Relaxed structures from a DFT study of the fcc Cu(111) / Al3-terminated C15 Al2Ca(111) junction

They can include metastable forms and reference structures, such as a clean host or a free molecule. Learned potentials proposed many of the starting structures, and made any amorphous part.

The stack (Al44Ca16Cu95), relaxed in r2SCAN under constraints:
155
Lattice="11.1553 0 0 -5.5776 9.6607 0 0 0 33" pbc="T T F"
Cu 9.687 0.169 6.5
Cu 5.284 0.678 6.5
Cu 0.881 1.186 6.5
Cu 7.633 1.695 6.5
Cu 3.229 2.203 6.5
Cu -1.174 2.712 6.5
Cu 5.578 3.22 6.5
Cu 1.174 3.729 6.5
Cu 7.926 4.237 6.5
Cu 3.523 4.746 6.5
Cu -0.881 5.254 6.5
Cu 5.871 5.763 6.5
Cu 1.468 6.271 6.5
Cu -2.936 6.779 6.5
Cu 3.816 7.288 6.5
Cu -0.587 7.796 6.5
Cu 6.165 8.305 6.5
Cu 1.761 8.813 6.5
Cu -2.642 9.322 6.5
Cu 8.22 0.339 8.547
Cu 3.816 0.847 8.547
Cu -0.587 1.356 8.547
Cu 6.165 1.864 8.547
Cu 1.761 2.373 8.547
Cu 8.513 2.881 8.547
Cu 4.11 3.39 8.547
Cu -0.294 3.898 8.547
Cu 6.458 4.407 8.547
Cu 2.055 4.915 8.547
Cu -2.348 5.424 8.547
Cu 4.403 5.932 8.547
Cu 0 6.44 8.547
Cu 6.752 6.949 8.547
Cu 2.348 7.457 8.547
Cu -2.055 7.966 8.547
Cu 4.697 8.474 8.547
Cu 0.294 8.983 8.547
Cu -4.11 9.491 8.547
Cu 0 0 10.597
Cu 6.753 0.534 10.561
Cu 2.338 1.018 10.576
Cu 9.112 1.533 10.596
Cu 4.664 2.027 10.561
Cu 0.288 2.551 10.611
Cu 7.042 3.055 10.577
Cu 2.619 3.571 10.597
Cu -1.761 4.064 10.612
Cu 4.979 4.581 10.577
Cu 0.573 5.081 10.612
Cu 7.327 5.587 10.597
Cu 2.926 6.108 10.597
Cu -1.477 6.591 10.595
Cu 5.278 7.119 10.586
Cu 0.875 7.623 10.577
Cu -3.532 8.129 10.578
Cu 3.23 8.646 10.577
Cu -1.162 9.133 10.561
Cu 9.681 0.147 12.63
Cu 5.274 0.676 12.575
Cu 0.887 1.2 12.641
Cu 7.667 1.729 12.63
Cu 3.166 2.22 12.631
Cu 5.531 3.172 12.562
Cu 7.923 4.215 12.642
Cu 3.528 4.758 12.632
Cu 5.844 5.769 12.645
Cu 1.437 6.274 12.644
Cu -2.966 6.783 12.629
Cu 3.825 7.295 12.647
Cu -0.587 7.737 12.629
Cu 6.156 8.285 12.646
Cu 1.731 8.868 12.563
Cu -2.591 9.311 12.563
Cu -1.183 2.713 12.709
Cu 1.161 3.726 12.711
Cu -0.886 5.249 12.709
Cu 6.345 4.282 14.538
Cu 2.289 7.613 14.541
Cu -3.955 9.463 14.541
Cu 3.825 0.963 14.618
Cu 6.247 1.789 14.615
Cu 0.174 8.938 14.613
Cu 8.217 0.38 14.672
Cu -0.578 1.241 14.665
Cu 4.063 3.373 14.669
Cu 2.135 4.986 14.67
Cu -2.462 5.466 14.667
Cu -2.031 7.937 14.669
Cu -0.304 3.899 14.782
Cu 4.381 5.999 14.789
Cu 6.686 6.9 14.782
Cu 4.757 8.45 14.782
Cu 1.675 2.375 14.969
Cu 8.542 2.947 14.962
Cu 0.031 6.373 14.965
Al 5.167 2.28 16.68
Al 6.772 4.827 16.748
Al 2.527 6.946 16.747
Al -1.647 9.435 16.682
Al -4.657 9.556 16.746
Al 1.141 9.614 16.683
Al -0.337 2.327 16.795
Al 1.061 4.646 16.799
Al 3.815 4.64 16.759
Al -1.653 4.692 16.797
Al -3.02 7.091 16.754
Al 3.857 9.604 16.759
Ca 2.479 2.238 18.32
Ca 8.024 2.301 18.319
Ca -0.274 7.128 18.32
Ca 5.269 7.11 18.267
Al 5.274 3.895 18.944
Al -3.104 8.724 18.943
Al 2.48 8.713 18.943
Al -0.31 3.89 19.03
Ca 5.27 0.67 19.543
Ca -0.322 0.666 19.586
Ca -3.092 5.513 19.586
Ca 2.49 5.488 19.588
Al 2.485 0.668 21.276
Al 8.054 0.675 21.278
Al -1.712 3.083 21.296
Al 1.094 3.08 21.297
Al 3.874 3.074 21.278
Al 6.664 3.084 21.275
Al -0.302 5.507 21.296
Al 5.272 5.504 21.277
Al -4.496 7.914 21.276
Al -1.691 7.919 21.279
Al 1.086 7.915 21.275
Al 3.881 7.913 21.276
Ca -0.307 0.669 23.027
Ca 5.27 0.669 23.027
Ca -3.096 5.5 23.027
Ca 2.481 5.5 23.027
Al 2.481 2.279 23.607
Al 8.059 2.279 23.607
Al -0.307 7.11 23.607
Al 5.27 7.11 23.607
Ca -0.307 3.889 24.186
Ca 5.27 3.889 24.186
Ca -3.096 8.72 24.186
Ca 2.481 8.72 24.186
Al 1.087 1.474 25.925
Al 3.876 1.474 25.925
Al 6.665 1.474 25.925
Al 9.453 1.474 25.925
Al 2.481 3.889 25.925
Al 8.059 3.889 25.925
Al -1.702 6.305 25.925
Al 1.087 6.305 25.925
Al 3.876 6.305 25.925
Al 6.665 6.305 25.925
Al -0.307 8.72 25.925
Al 5.27 8.72 25.925

The stack (Al44Ca16Cu95), relaxed in r2SCAN under constraints:
155
Lattice="11.1553 0 0 -5.5776 9.6607 0 0 0 33" pbc="T T F"
Cu 9.687 0.169 6.5
Cu 5.284 0.678 6.5
Cu 0.881 1.186 6.5
Cu 7.633 1.695 6.5
Cu 3.229 2.203 6.5
Cu -1.174 2.712 6.5
Cu 5.578 3.22 6.5
Cu 1.174 3.729 6.5
Cu 7.926 4.237 6.5
Cu 3.523 4.746 6.5
Cu -0.881 5.254 6.5
Cu 5.871 5.763 6.5
Cu 1.468 6.271 6.5
Cu -2.936 6.779 6.5
Cu 3.816 7.288 6.5
Cu -0.587 7.796 6.5
Cu 6.165 8.305 6.5
Cu 1.761 8.813 6.5
Cu -2.642 9.322 6.5
Cu 8.22 0.339 8.547
Cu 3.816 0.847 8.547
Cu -0.587 1.356 8.547
Cu 6.165 1.864 8.547
Cu 1.761 2.373 8.547
Cu 8.513 2.881 8.547
Cu 4.11 3.39 8.547
Cu -0.294 3.898 8.547
Cu 6.458 4.407 8.547
Cu 2.055 4.915 8.547
Cu -2.348 5.424 8.547
Cu 4.403 5.932 8.547
Cu 0 6.44 8.547
Cu 6.752 6.949 8.547
Cu 2.348 7.457 8.547
Cu -2.055 7.966 8.547
Cu 4.697 8.474 8.547
Cu 0.294 8.983 8.547
Cu -4.11 9.491 8.547
Cu 6.746 0.519 10.578
Cu 2.357 1.016 10.576
Cu 9.107 1.51 10.576
Cu 4.695 2.043 10.604
Cu 0.295 2.565 10.565
Cu 7.039 3.055 10.591
Cu 2.642 3.565 10.605
Cu -1.79 4.06 10.567
Cu 4.992 4.577 10.615
Cu 0.581 5.087 10.575
Cu 7.321 5.605 10.601
Cu 2.954 6.092 10.588
Cu -1.484 6.612 10.576
Cu 5.284 7.114 10.606
Cu 0.874 7.624 10.582
Cu -3.524 8.145 10.599
Cu 3.222 8.624 10.583
Cu -1.167 9.159 10.583
Cu 5.57 9.654 10.574
Cu 0.862 1.219 12.549
Cu 9.669 0.104 12.622
Cu 7.674 1.695 12.605
Cu 3.208 2.179 12.642
Cu -1.171 2.713 12.591
Cu 7.876 4.271 12.646
Cu -0.925 5.212 12.575
Cu 1.514 6.256 12.586
Cu -2.943 6.801 12.648
Cu -0.611 7.776 12.613
Cu 6.148 8.314 12.644
Cu 1.73 8.84 12.602
Cu -2.587 9.317 12.643
Cu 5.283 0.691 12.654
Cu 5.602 3.224 12.677
Cu 1.176 3.777 12.657
Cu 3.523 4.729 12.691
Cu 5.857 5.754 12.714
Cu 3.836 7.282 12.672
Cu 0.049 6.3 14.488
Cu -4.056 9.62 14.528
Cu -0.665 1.27 14.568
Cu 8.541 3.003 14.615
Cu 2.284 7.549 14.594
Cu 8.252 0.309 14.722
Cu 6.328 1.817 14.651
Cu 1.674 2.411 14.652
Cu 4.12 3.262 14.67
Cu -0.267 3.859 14.715
Cu -2.344 5.465 14.689
Cu 6.777 6.999 14.692
Cu 0.187 8.908 14.664
Cu 3.868 0.835 14.811
Cu 4.335 5.948 14.764
Cu -2.062 7.977 14.845
Cu 2.103 4.918 14.912
Cu 4.752 8.441 14.928
Cu 6.363 4.43 14.987
Al 8.205 1.899 16.704
Al -0.033 2.077 16.689
Al -1.597 4.295 16.732
Al -0.172 6.955 16.703
Al 1.377 9.162 16.726
Al 2.717 1.946 16.751
Al 5.327 1.99 16.769
Al 4.063 4.402 16.78
Al -2.974 6.696 16.785
Al 2.696 6.719 16.765
Al 5.482 6.724 16.805
Al -4.363 9.044 16.753
Ca 1.25 4.386 18.287
Ca -1.536 9.188 18.286
Ca 4.071 9.209 18.297
Ca 6.844 4.321 18.374
Al 1.266 1.136 18.942
Al 6.829 1.127 18.958
Al -1.518 5.963 18.957
Al 4.059 5.972 19.016
Ca -1.513 2.741 19.556
Ca 4.043 2.743 19.591
Ca -4.307 7.573 19.598
Ca 1.269 7.583 19.561
Al -0.127 0.331 21.276
Al 2.669 0.331 21.282
Al 5.448 0.326 21.277
Al 8.251 0.331 21.279
Al 6.852 2.742 21.288
Al 1.269 2.755 21.276
Al -2.912 5.152 21.29
Al -0.119 5.164 21.274
Al 2.655 5.163 21.293
Al 5.458 5.159 21.301
Al -1.515 7.58 21.282
Al 4.06 7.585 21.292
Ca -1.514 2.747 23.029
Ca 4.063 2.747 23.029
Ca -4.303 7.577 23.029
Ca 1.275 7.577 23.029
Al 1.275 4.357 23.609
Al 6.852 4.357 23.609
Al -1.514 9.187 23.609
Al 4.063 9.187 23.609
Ca 1.275 1.137 24.189
Ca 6.852 1.137 24.189
Ca -1.514 5.967 24.189
Ca 4.063 5.967 24.189
Al 4.063 1.137 25.927
Al 9.641 1.137 25.927
Al -0.12 3.552 25.927
Al 2.669 3.552 25.927
Al 5.458 3.552 25.927
Al 8.247 3.552 25.927
Al 1.275 5.967 25.927
Al 6.852 5.967 25.927
Al -2.909 8.382 25.927
Al -0.12 8.382 25.927
Al 2.669 8.382 25.927
Al 5.458 8.382 25.927

The stack (Al44Ca16Cu95), relaxed in r2SCAN under constraints:
155
Lattice="11.1553 0 0 -5.5776 9.6607 0 0 0 33" pbc="T T F"
Cu 9.687 0.169 6.5
Cu 5.284 0.678 6.5
Cu 0.881 1.186 6.5
Cu 7.633 1.695 6.5
Cu 3.229 2.203 6.5
Cu -1.174 2.712 6.5
Cu 5.578 3.22 6.5
Cu 1.174 3.729 6.5
Cu 7.926 4.237 6.5
Cu 3.523 4.746 6.5
Cu -0.881 5.254 6.5
Cu 5.871 5.763 6.5
Cu 1.468 6.271 6.5
Cu -2.936 6.779 6.5
Cu 3.816 7.288 6.5
Cu -0.587 7.796 6.5
Cu 6.165 8.305 6.5
Cu 1.761 8.813 6.5
Cu -2.642 9.322 6.5
Cu 8.22 0.339 8.547
Cu 3.816 0.847 8.547
Cu -0.587 1.356 8.547
Cu 6.165 1.864 8.547
Cu 1.761 2.373 8.547
Cu 8.513 2.881 8.547
Cu 4.11 3.39 8.547
Cu -0.294 3.898 8.547
Cu 6.458 4.407 8.547
Cu 2.055 4.915 8.547
Cu -2.348 5.424 8.547
Cu 4.403 5.932 8.547
Cu 0 6.44 8.547
Cu 6.752 6.949 8.547
Cu 2.348 7.457 8.547
Cu -2.055 7.966 8.547
Cu 4.697 8.474 8.547
Cu 0.294 8.983 8.547
Cu -4.11 9.491 8.547
Cu 0.006 0.014 10.587
Cu 6.751 0.5 10.58
Cu 2.338 1.022 10.611
Cu 9.107 1.533 10.576
Cu 4.673 2.039 10.589
Cu 0.292 2.545 10.613
Cu 7.02 3.039 10.576
Cu 2.633 3.555 10.614
Cu -1.775 4.057 10.582
Cu 4.973 4.591 10.581
Cu 0.586 5.069 10.594
Cu 7.331 5.592 10.584
Cu 2.921 6.087 10.579
Cu -1.457 6.601 10.579
Cu 5.275 7.138 10.576
Cu 0.879 7.633 10.584
Cu -3.51 8.135 10.578
Cu 3.215 8.645 10.579
Cu -1.19 9.164 10.578
Cu 9.676 0.158 12.596
Cu 5.299 0.688 12.602
Cu 7.667 1.668 12.597
Cu 5.515 3.257 12.607
Cu 7.877 4.198 12.606
Cu -0.892 5.199 12.612
Cu 5.851 5.807 12.608
Cu 1.438 6.281 12.62
Cu -2.904 6.759 12.609
Cu 3.758 7.254 12.589
Cu -0.603 7.85 12.596
Cu 6.217 8.325 12.6
Cu 0.88 1.182 12.693
Cu 3.217 2.21 12.696
Cu -1.164 2.725 12.674
Cu 1.158 3.719 12.703
Cu 3.509 4.725 12.678
Cu 1.758 8.806 12.676
Cu -2.669 9.332 12.668
Cu 6.234 1.987 14.531
Cu -0.161 6.481 14.545
Cu 4.732 8.362 14.494
Cu 6.341 4.48 14.636
Cu -2.368 5.276 14.617
Cu 6.847 7.005 14.639
Cu 3.912 0.79 14.656
Cu -0.681 1.303 14.665
Cu 8.527 2.873 14.686
Cu 2.038 5.018 14.678
Cu 4.401 5.925 14.681
Cu -2.099 7.976 14.682
Cu 8.228 0.267 14.772
Cu 1.753 2.353 14.774
Cu 2.28 7.467 14.801
Cu 0.345 9.037 14.759
Cu 4.045 3.333 14.967
Cu -0.221 3.901 14.981
Cu -4.152 9.547 14.96
Al 5.867 1.368 16.739
Al 7.442 3.926 16.689
Al 5.913 6.227 16.7
Al 0.539 6.279 16.749
Al -2.459 6.44 16.685
Al -1.068 8.769 16.748
Al 4.522 8.899 16.736
Al 0.411 1.547 16.8
Al 3.125 1.525 16.791
Al 8.818 1.572 16.761
Al 1.802 3.881 16.798
Al 3.182 6.258 16.769
Ca 4.599 3.894 18.325
Ca -1.012 3.959 18.324
Ca -3.829 8.735 18.31
Ca 1.783 8.747 18.271
Al 7.354 2.303 18.946
Al -1.002 7.136 18.944
Al 4.571 7.141 18.946
Al 1.78 2.309 19.029
Ca 7.357 5.53 19.549
Ca 4.566 0.685 19.583
Ca 10.138 0.707 19.584
Ca 1.791 5.532 19.591
Al 1.774 0.69 21.296
Al 7.356 0.694 21.277
Al 0.377 3.116 21.298
Al 3.184 3.114 21.296
Al 5.963 3.112 21.276
Al 8.753 3.122 21.28
Al -1.013 5.53 21.278
Al 4.573 5.522 21.281
Al -2.414 7.941 21.278
Al 0.39 7.945 21.277
Al 3.17 7.944 21.278
Al 5.964 7.944 21.274
Ca 4.568 0.698 23.027
Ca 10.146 0.698 23.027
Ca 1.779 5.528 23.027
Ca 7.357 5.528 23.027
Al -1.009 3.918 23.607
Al 4.568 3.918 23.607
Al -3.798 8.748 23.607
Al 1.779 8.748 23.607
Ca 1.779 2.308 24.187
Ca 7.357 2.308 24.187
Ca -1.009 7.138 24.187
Ca 4.568 7.138 24.187
Al -1.009 2.308 25.925
Al 4.568 2.308 25.925
Al -2.404 4.723 25.925
Al 0.385 4.723 25.925
Al 3.174 4.723 25.925
Al 5.963 4.723 25.925
Al -3.798 7.138 25.925
Al 1.779 7.138 25.925
Al -5.193 9.554 25.925
Al -2.404 9.554 25.925
Al 0.385 9.554 25.925
Al 3.174 9.554 25.925

The stack (Al44Ca16Cu93), relaxed in r2SCAN under constraints:
153
Lattice="11.1553 0 0 -5.5776 9.6607 0 0 0 33" pbc="T T F"
Cu 9.687 0.169 6.5
Cu 5.284 0.678 6.5
Cu 0.881 1.186 6.5
Cu 7.633 1.695 6.5
Cu 3.229 2.203 6.5
Cu -1.174 2.712 6.5
Cu 5.578 3.22 6.5
Cu 1.174 3.729 6.5
Cu 7.926 4.237 6.5
Cu 3.523 4.746 6.5
Cu -0.881 5.254 6.5
Cu 5.871 5.763 6.5
Cu 1.468 6.271 6.5
Cu -2.936 6.779 6.5
Cu 3.816 7.288 6.5
Cu -0.587 7.796 6.5
Cu 6.165 8.305 6.5
Cu 1.761 8.813 6.5
Cu -2.642 9.322 6.5
Cu 8.22 0.339 8.547
Cu 3.816 0.847 8.547
Cu -0.587 1.356 8.547
Cu 6.165 1.864 8.547
Cu 1.761 2.373 8.547
Cu 8.513 2.881 8.547
Cu 4.11 3.39 8.547
Cu -0.294 3.898 8.547
Cu 6.458 4.407 8.547
Cu 2.055 4.915 8.547
Cu -2.348 5.424 8.547
Cu 4.403 5.932 8.547
Cu 0 6.44 8.547
Cu 6.752 6.949 8.547
Cu 2.348 7.457 8.547
Cu -2.055 7.966 8.547
Cu 4.697 8.474 8.547
Cu 0.294 8.983 8.547
Cu -4.11 9.491 8.547
Cu 11.134 0.007 10.568
Cu 6.746 0.516 10.592
Cu 2.343 1.006 10.575
Cu 9.087 1.531 10.588
Cu 4.686 2.03 10.589
Cu 0.278 2.548 10.596
Cu 7.039 3.061 10.594
Cu 2.605 3.546 10.59
Cu -1.778 4.071 10.608
Cu 4.968 4.556 10.567
Cu 0.571 5.081 10.607
Cu 7.334 5.593 10.588
Cu 2.923 6.1 10.566
Cu -1.468 6.608 10.599
Cu 5.277 7.108 10.568
Cu 0.874 7.635 10.605
Cu -3.528 8.135 10.573
Cu 3.216 8.646 10.589
Cu -1.174 9.145 10.585
Cu 9.648 0.171 12.635
Cu 5.273 0.663 12.635
Cu 0.893 1.176 12.601
Cu 7.629 1.711 12.637
Cu 3.198 2.174 12.626
Cu 5.578 3.222 12.639
Cu 3.468 4.719 12.582
Cu 5.831 5.696 12.586
Cu 1.486 6.271 12.618
Cu -2.951 6.8 12.625
Cu 3.824 7.276 12.597
Cu 6.139 8.325 12.566
Cu -2.628 9.297 12.622
Cu -1.184 2.71 12.653
Cu 1.119 3.713 12.706
Cu 7.891 4.259 12.686
Cu -0.903 5.232 12.677
Cu -0.597 7.8 12.666
Cu 1.75 8.85 12.67
Cu 6.566 6.922 14.515
Cu -0.488 1.259 14.626
Cu 6.112 1.847 14.648
Cu 4.093 3.369 14.599
Cu 4.33 5.809 14.608
Cu 0.074 6.424 14.617
Cu 2.438 7.57 14.645
Cu -4.031 9.44 14.641
Cu 3.799 0.815 14.732
Cu 8.528 2.902 14.668
Cu 1.958 4.895 14.73
Cu -2.377 5.563 14.698
Cu 4.663 8.491 14.653
Cu -2.061 7.993 14.822
Cu 8.222 0.437 14.857
Al 1.755 2.358 14.876
Cu -0.371 3.875 14.95
Al 0.307 8.971 14.904
Cu 6.5 4.383 15.003
Al -1.139 2.09 16.727
Al 4.61 2.121 16.656
Al 7.319 2.052 16.727
Al 3.334 4.486 16.665
Al -1.035 6.747 16.712
Al 1.629 6.658 16.651
Al -3.712 6.866 16.672
Al 4.633 6.977 16.662
Al -5.303 9.363 16.667
Al -2.464 4.362 16.762
Ca -2.394 9.347 17.991
Ca 3.023 9.227 18.109
Ca 0.41 4.365 18.225
Ca 5.946 4.506 18.309
Al 0.307 1.201 18.901
Al 5.912 1.257 18.903
Al -2.413 6.057 18.937
Al 3.149 6.076 18.873
Ca 3.177 2.831 19.511
Ca 8.72 2.81 19.536
Ca 0.339 7.627 19.516
Ca 5.958 7.708 19.475
Al 1.771 0.423 21.197
Al 4.53 0.407 21.19
Al 7.329 0.396 21.202
Al 10.124 0.411 21.184
Al 0.375 2.83 21.202
Al 5.934 2.821 21.198
Al -1.024 5.241 21.223
Al 1.758 5.235 21.204
Al 4.55 5.256 21.216
Al 7.329 5.254 21.225
Al -2.422 7.674 21.206
Al 3.143 7.671 21.189
Ca 3.15 2.832 22.95
Ca 8.728 2.832 22.95
Ca 0.362 7.662 22.95
Ca 5.939 7.662 22.95
Al 0.362 4.442 23.529
Al 5.939 4.442 23.529
Al -2.427 9.272 23.529
Al 3.15 9.272 23.529
Ca 0.362 1.222 24.109
Ca 5.939 1.222 24.109
Ca -2.427 6.052 24.109
Ca 3.15 6.052 24.109
Al 3.15 1.222 25.848
Al 8.728 1.222 25.848
Al -1.033 3.637 25.848
Al 1.756 3.637 25.848
Al 4.545 3.637 25.848
Al 7.334 3.637 25.848
Al 0.362 6.052 25.848
Al 5.939 6.052 25.848
Al -3.822 8.467 25.848
Al -1.033 8.467 25.848
Al 1.756 8.467 25.848
Al 4.545 8.467 25.848

The stack (Al44Ca16Cu94), relaxed in r2SCAN under constraints:
154
Lattice="11.1553 0 0 -5.5776 9.6607 0 0 0 33" pbc="T T F"
Cu 9.687 0.169 6.5
Cu 5.284 0.678 6.5
Cu 0.881 1.186 6.5
Cu 7.633 1.695 6.5
Cu 3.229 2.203 6.5
Cu -1.174 2.712 6.5
Cu 5.578 3.22 6.5
Cu 1.174 3.729 6.5
Cu 7.926 4.237 6.5
Cu 3.523 4.746 6.5
Cu -0.881 5.254 6.5
Cu 5.871 5.763 6.5
Cu 1.468 6.271 6.5
Cu -2.936 6.779 6.5
Cu 3.816 7.288 6.5
Cu -0.587 7.796 6.5
Cu 6.165 8.305 6.5
Cu 1.761 8.813 6.5
Cu -2.642 9.322 6.5
Cu 8.22 0.339 8.547
Cu 3.816 0.847 8.547
Cu -0.587 1.356 8.547
Cu 6.165 1.864 8.547
Cu 1.761 2.373 8.547
Cu 8.513 2.881 8.547
Cu 4.11 3.39 8.547
Cu -0.294 3.898 8.547
Cu 6.458 4.407 8.547
Cu 2.055 4.915 8.547
Cu -2.348 5.424 8.547
Cu 4.403 5.932 8.547
Cu 0 6.44 8.547
Cu 6.752 6.949 8.547
Cu 2.348 7.457 8.547
Cu -2.055 7.966 8.547
Cu 4.697 8.474 8.547
Cu 0.294 8.983 8.547
Cu -4.11 9.491 8.547
Cu 6.746 0.532 10.577
Cu 2.357 1.017 10.574
Cu 9.096 1.518 10.598
Cu 4.688 2.045 10.589
Cu 0.284 2.557 10.573
Cu 7.043 3.059 10.604
Cu 2.626 3.562 10.599
Cu -1.774 4.062 10.587
Cu 4.988 4.57 10.603
Cu 0.571 5.095 10.58
Cu 7.324 5.596 10.602
Cu 2.947 6.091 10.578
Cu -1.491 6.602 10.576
Cu 5.287 7.118 10.586
Cu 0.874 7.628 10.575
Cu -3.522 8.145 10.595
Cu 3.22 8.631 10.579
Cu -1.165 9.158 10.579
Cu 5.561 9.654 10.574
Cu 0.873 1.187 12.546
Cu 9.641 0.116 12.642
Cu 5.27 0.716 12.638
Cu 3.21 2.191 12.641
Cu -1.165 2.707 12.636
Cu 1.139 3.787 12.643
Cu -0.914 5.232 12.633
Cu 1.516 6.27 12.589
Cu 3.843 7.276 12.631
Cu -0.622 7.747 12.589
Cu 6.148 8.32 12.632
Cu 1.723 8.866 12.584
Cu -2.58 9.318 12.635
Cu 7.645 1.717 12.657
Cu 5.598 3.222 12.671
Cu 7.903 4.263 12.666
Cu 3.52 4.719 12.659
Cu 5.848 5.739 12.668
Cu -2.971 6.791 12.652
Cu -0.576 1.21 14.584
Cu 1.617 2.425 14.582
Cu 0.142 6.352 14.564
Cu 2.343 7.638 14.552
Cu 0.138 8.898 14.564
Cu -3.995 9.571 14.567
Cu 6.236 1.798 14.714
Cu 8.563 2.956 14.657
Cu 4.133 3.317 14.665
Cu -2.334 5.529 14.703
Cu 4.297 5.914 14.713
Cu 6.663 6.965 14.658
Cu 8.228 0.383 14.819
Cu 3.827 0.877 14.825
Cu -0.325 3.905 14.812
Cu 2.074 4.885 14.825
Cu -2.096 7.962 14.81
Cu 4.701 8.452 14.816
Al 2.384 1.94 16.745
Al -0.477 2.148 16.737
Al 2.209 6.728 16.71
Al -0.572 6.982 16.712
Al -4.828 9.23 16.732
Al 1.015 9.265 16.713
Al 7.822 2.019 16.757
Al 5.017 2.073 16.774
Al -1.926 4.355 16.765
Al 3.699 4.46 16.758
Al -3.287 6.814 16.752
Al 5.145 6.858 16.77
Ca 0.891 4.441 18.285
Ca 6.466 4.434 18.33
Ca -1.907 9.259 18.286
Ca 3.668 9.267 18.287
Al 0.885 1.216 18.943
Al 6.451 1.21 18.974
Al -1.894 6.04 18.968
Al 3.676 6.057 18.971
Ca 3.671 2.824 19.581
Ca 9.258 2.821 19.578
Ca 0.886 7.656 19.556
Ca 6.465 7.662 19.578
Al 2.286 0.411 21.276
Al 5.066 0.406 21.276
Al 7.863 0.41 21.28
Al 10.644 0.408 21.275
Al 0.889 2.832 21.275
Al 6.466 2.829 21.284
Al -0.499 5.245 21.275
Al 2.276 5.243 21.28
Al 5.075 5.244 21.285
Al 7.858 5.239 21.282
Al -1.898 7.661 21.279
Al 3.677 7.662 21.275
Ca 3.677 2.829 23.023
Ca 9.254 2.829 23.023
Ca 0.888 7.659 23.023
Ca 6.466 7.659 23.023
Al 0.888 4.439 23.603
Al 6.466 4.439 23.603
Al -1.901 9.27 23.603
Al 3.677 9.27 23.603
Ca 0.888 1.219 24.183
Ca 6.466 1.219 24.183
Ca -1.901 6.049 24.183
Ca 3.677 6.049 24.183
Al 3.677 1.219 25.921
Al 9.254 1.219 25.921
Al -0.506 3.634 25.921
Al 2.282 3.634 25.921
Al 5.071 3.634 25.921
Al 7.86 3.634 25.921
Al 0.888 6.049 25.921
Al 6.466 6.049 25.921
Al -3.295 8.464 25.921
Al -0.506 8.464 25.921
Al 2.282 8.464 25.921
Al 5.071 8.464 25.921

One of the parted halves (Cu95), relaxed in r2SCAN with the first 38 atoms held:
95
Lattice="11.1553 0 0 -5.5776 9.6607 0 0 0 33" pbc="T T F"
Cu 9.687 0.169 6.5
Cu 5.284 0.678 6.5
Cu 0.881 1.186 6.5
Cu 7.633 1.695 6.5
Cu 3.229 2.203 6.5
Cu -1.174 2.712 6.5
Cu 5.578 3.22 6.5
Cu 1.174 3.729 6.5
Cu 7.926 4.237 6.5
Cu 3.523 4.746 6.5
Cu -0.881 5.254 6.5
Cu 5.871 5.763 6.5
Cu 1.468 6.271 6.5
Cu -2.936 6.779 6.5
Cu 3.816 7.288 6.5
Cu -0.587 7.796 6.5
Cu 6.165 8.305 6.5
Cu 1.761 8.813 6.5
Cu -2.642 9.322 6.5
Cu 8.22 0.339 8.547
Cu 3.816 0.847 8.547
Cu -0.587 1.356 8.547
Cu 6.165 1.864 8.547
Cu 1.761 2.373 8.547
Cu 8.513 2.881 8.547
Cu 4.11 3.39 8.547
Cu -0.294 3.898 8.547
Cu 6.458 4.407 8.547
Cu 2.055 4.915 8.547
Cu -2.348 5.424 8.547
Cu 4.403 5.932 8.547
Cu 0 6.44 8.547
Cu 6.752 6.949 8.547
Cu 2.348 7.457 8.547
Cu -2.055 7.966 8.547
Cu 4.697 8.474 8.547
Cu 0.294 8.983 8.547
Cu -4.11 9.491 8.547
Cu 6.753 0.505 10.585
Cu 2.35 1.014 10.586
Cu 9.101 1.522 10.585
Cu 4.698 2.03 10.586
Cu 0.294 2.539 10.585
Cu 7.046 3.048 10.585
Cu 2.643 3.556 10.585
Cu -1.761 4.064 10.586
Cu 4.991 4.573 10.585
Cu 0.588 5.081 10.585
Cu 7.339 5.59 10.585
Cu 2.937 6.098 10.585
Cu -1.467 6.607 10.585
Cu 5.285 7.115 10.585
Cu 0.882 7.624 10.585
Cu -3.522 8.132 10.585
Cu 3.23 8.641 10.585
Cu -1.173 9.149 10.586
Cu -5.577 9.658 10.585
Cu 9.689 0.163 12.625
Cu 5.286 0.671 12.626
Cu 0.883 1.18 12.625
Cu 7.634 1.688 12.626
Cu 3.231 2.197 12.625
Cu -1.173 2.705 12.625
Cu 5.579 3.213 12.625
Cu 1.176 3.722 12.626
Cu 7.928 4.23 12.625
Cu 3.525 4.739 12.626
Cu -0.879 5.247 12.625
Cu 5.873 5.756 12.626
Cu 1.47 6.264 12.625
Cu -2.934 6.773 12.625
Cu 3.818 7.281 12.625
Cu -0.585 7.789 12.626
Cu 6.167 8.298 12.625
Cu 1.763 8.806 12.625
Cu -2.64 9.315 12.626
Cu 8.226 0.33 14.646
Cu 3.822 0.839 14.646
Cu -0.581 1.347 14.646
Cu 6.171 1.856 14.646
Cu 1.767 2.364 14.646
Cu 8.519 2.873 14.646
Cu 4.116 3.381 14.646
Cu -0.288 3.889 14.646
Cu 6.464 4.398 14.646
Cu 2.061 4.906 14.646
Cu -2.342 5.415 14.646
Cu 4.41 5.924 14.646
Cu 0.007 6.432 14.646
Cu 6.758 6.94 14.646
Cu 2.355 7.449 14.646
Cu -2.048 7.957 14.646
Cu 4.704 8.466 14.646
Cu 0.3 8.974 14.646
Cu -4.103 9.483 14.646
